Relaxed surfaces of V2Ni6O9 (C2/m)

Miller indices refer to the conventional cell with roughly a = 9.8 Å, b = 3.0 Å, c = 12.5 Å, beta = 115.2°. A slab's termination, or an adsorbate's site, needn't be the most stable one. Unless it was free, the lattice is the bulk crystal's, which may come from another functional.

A (10-3) slab (30 Ni, 45 O and 10 V atoms), relaxed in r2SCAN:
85
Lattice="2.9359 0 0 0 26.7643 0 0 0 23.0425" pbc="T T F"
O 1.468 2.072 7.176
O 1.468 22.04 7.191
V 0 3.222 7.313
O 1.468 24.689 7.273
O 1.468 4.741 7.403
Ni 0 17.676 7.401
O 1.468 19.143 7.415
Ni 0 20.634 7.409
Ni 0 6.199 7.491
O 1.468 13.335 7.533
Ni 0 14.791 7.526
O 1.468 16.229 7.489
V 0 23.4 7.451
O 1.468 7.603 7.561
Ni 0 9.041 7.607
O 1.468 10.462 7.615
Ni 0 11.898 7.592
V 1.468 25.395 9.047
O 0 0.102 9.25
Ni 1.468 1.576 9.182
O 0 3.136 9.335
O 0 24.095 9.302
O 0 17.783 9.421
O 0 20.469 9.388
Ni 1.468 4.625 9.465
V 1.468 19.152 9.511
O 0 6.077 9.573
Ni 1.468 7.545 9.627
Ni 1.468 13.361 9.584
O 0 14.836 9.581
Ni 1.468 16.32 9.572
O 0 8.992 9.676
Ni 1.468 10.46 9.682
O 0 11.904 9.666
O 1.468 25.341 11.247
Ni 0 0.054 11.284
O 1.468 1.55 11.303
V 0 20.976 11.32
Ni 0 23.841 11.257
Ni 0 3.014 11.411
O 1.468 22.367 11.421
O 1.468 4.51 11.522
O 1.468 19.662 11.47
Ni 0 6.006 11.633
O 1.468 13.416 11.621
O 1.468 16.121 11.573
O 1.468 7.469 11.74
V 0 14.807 11.722
Ni 0 8.965 11.759
O 1.468 10.442 11.796
Ni 0 11.943 11.786
O 0 0.027 13.368
Ni 1.468 1.474 13.417
O 0 23.879 13.376
Ni 1.468 25.324 13.361
O 0 2.942 13.471
V 1.468 16.631 13.532
Ni 1.468 19.463 13.471
O 0 20.947 13.462
Ni 1.468 22.422 13.458
Ni 1.468 4.394 13.579
O 0 18 13.621
O 0 5.884 13.709
O 0 11.689 13.74
O 0 15.314 13.654
O 0 8.918 13.794
Ni 1.468 7.443 13.862
V 1.468 10.389 13.996
O 1.468 25.321 15.429
Ni 0 26.742 15.437
O 1.468 1.416 15.483
Ni 0 20.992 15.517
O 1.468 22.448 15.51
Ni 0 23.885 15.451
Ni 0 2.82 15.553
O 1.468 4.278 15.641
V 0 12.383 15.592
Ni 0 15.15 15.633
O 1.468 16.64 15.627
Ni 0 18.107 15.641
O 1.468 19.554 15.553
V 0 5.797 15.732
O 1.468 11.095 15.771
O 1.468 6.948 15.868
O 1.468 13.744 15.852

A (310) slab (30 Ni, 45 O and 10 V atoms), relaxed in r2SCAN:
85
Lattice="6.5846 0 0 2.7835 11.8137 0 0 0 23.3306" pbc="T T F"
O 1.64 0.569 7.139
O 3.244 3.334 7.544
Ni 5.268 3.881 7.544
O 7.269 4.516 7.526
Ni 2.659 5.24 7.548
O 4.664 5.874 7.528
Ni 6.632 6.506 7.53
O 2.033 7.18 7.527
Ni 4.029 7.85 7.532
O 5.985 8.494 7.504
Ni 7.959 9.098 7.524
O 3.365 9.809 7.529
Ni 5.289 10.581 7.502
O 7.352 11.022 7.508
V 9.202 11.812 7.548
O 6.116 2.042 7.637
V 1.534 2.429 7.595
O 9.204 11.734 9.42
Ni 5.989 8.506 9.545
O 5.363 10.445 9.55
V 7.253 11.217 9.474
V 6.041 1.907 9.603
O 1.337 2.647 9.584
Ni 3.34 3.208 9.591
O 5.308 3.905 9.595
Ni 7.298 4.584 9.575
O 2.69 5.232 9.607
Ni 4.66 5.888 9.574
O 6.643 6.55 9.586
Ni 2.039 7.212 9.582
O 4.004 7.868 9.581
O 7.967 9.226 9.589
Ni 3.376 9.876 9.592
O 4.144 1.324 9.763
O 7.177 11.076 11.473
O 5.943 2.039 11.644
O 6.013 8.552 11.648
V 5.298 10.576 11.571
Ni 1.379 2.557 11.658
O 3.355 3.262 11.683
Ni 5.336 3.959 11.678
O 7.322 4.583 11.672
Ni 2.701 5.243 11.669
O 4.684 5.907 11.665
Ni 6.667 6.57 11.662
O 2.046 7.231 11.658
Ni 4.033 7.854 11.653
Ni 7.989 9.257 11.672
O 3.426 9.774 11.687
V 4.07 1.238 11.759
O 2.191 0.738 11.857
O 5.224 10.49 13.568
Ni 5.992 1.938 13.738
O 1.401 2.588 13.742
O 5.364 3.946 13.749
Ni 7.329 4.602 13.748
O 2.725 5.264 13.745
O 6.678 6.582 13.724
O 4.06 7.908 13.736
Ni 6.028 8.606 13.739
O 8.031 9.167 13.746
V 3.327 9.907 13.727
O 4.005 1.369 13.781
Ni 3.379 3.308 13.785
Ni 4.708 5.926 13.757
Ni 2.07 7.23 13.756
O 0.164 0.08 13.911
V 2.115 0.597 13.857
V 7.834 9.384 15.736
O 3.253 9.772 15.693
V 0.166 0.002 15.782
O 2.016 0.792 15.823
Ni 4.079 1.232 15.828
O 6.003 2.005 15.802
Ni 1.409 2.716 15.807
O 3.383 3.32 15.827
Ni 5.34 3.964 15.799
O 7.335 4.634 15.804
Ni 2.736 5.308 15.801
O 4.704 5.939 15.803
Ni 6.709 6.574 15.782
O 2.099 7.298 15.804
Ni 4.1 7.933 15.786
O 6.124 8.48 15.787
O 7.729 11.244 16.192

A (001) slab (6 Ni, 9 O and 2 V atoms), relaxed in r2SCAN:
17
Lattice="2.9359 0 0 1.468 4.8952 0 0 0 24.364" pbc="T T F"
O 2.936 1.895 7.253
V 1.468 2.938 7.795
O 2.936 4.268 8.47
Ni 2.936 0.75 8.955
O 1.468 2.101 9.658
Ni 2.936 3.453 10.319
O 1.468 4.79 10.924
Ni 1.468 1.214 11.55
O 2.936 2.556 12.182
Ni 1.468 3.899 12.814
O 1.468 0.323 13.44
Ni 2.936 1.66 14.045
O 1.468 3.012 14.706
Ni 2.936 4.363 15.409
O 2.936 0.845 15.894
V 1.468 2.175 16.569
O 2.936 3.218 17.111

A (10-2) slab (24 Ni, 36 O and 8 V atoms, net moment 1.2 μB), relaxed in r2SCAN with the first 26 atoms held:
68
Lattice="2.9359 0 0 0 18.3627 0 0 0 27.8144" pbc="T T F"
O 1.468 14.032 11.601
O 0 3.466 11.941
Ni 0 12.566 11.902
V 1.468 2.077 12.106
O 1.468 11.136 12.258
O 0 0.814 12.505
Ni 0 9.709 12.582
O 1.468 8.26 12.907
Ni 0 6.81 13.232
O 0 15.706 13.309
O 1.468 5.383 13.556
V 1.468 14.442 13.708
Ni 0 3.953 13.912
O 0 13.053 13.873
O 1.468 2.487 14.213
Ni 1.468 11.644 14.323
Ni 0 1.018 14.505
O 0 10.175 14.616
Ni 1.468 8.709 14.917
O 1.468 17.972 14.955
V 0 16.583 15.121
O 0 7.279 15.272
O 1.468 15.32 15.52
Ni 1.468 5.852 15.597
O 0 4.403 15.922
Ni 1.468 2.954 16.246
O 0 4.868 7.458
O 0 2.246 7.874
V 1.468 3.596 7.9
Ni 1.468 0.88 8.356
O 0 17.812 8.65
O 1.468 7.077 8.945
Ni 1.468 16.351 8.926
V 0 5.912 8.979
O 0 14.964 9.288
O 1.468 4.648 9.557
Ni 1.468 13.532 9.607
O 0 12.123 9.91
O 1.468 1.154 10.322
Ni 1.468 10.683 10.251
O 0 9.312 10.609
V 0 18.246 10.708
Ni 1.468 7.871 10.787
O 1.468 16.891 10.877
O 0 6.338 11.167
Ni 0 15.47 11.301
Ni 1.468 4.906 11.504
O 1.468 11.788 16.324
O 0 1.535 16.562
V 0 10.563 16.761
Ni 1.468 0.123 16.922
O 1.468 9.109 16.958
O 0 17.03 17.215
Ni 0 7.666 17.282
Ni 1.468 15.574 17.512
O 1.468 6.286 17.615
Ni 0 4.849 17.916
O 0 14.157 17.944
V 1.468 12.775 18.106
O 1.468 3.441 18.248
Ni 0 2.025 18.566
O 0 11.467 18.561
O 1.468 0.614 18.916
Ni 0 17.556 19.197
O 1.468 16.147 19.516
Ni 0 14.782 19.877
O 1.468 13.359 20.218
Ni 0 12.091 20.407
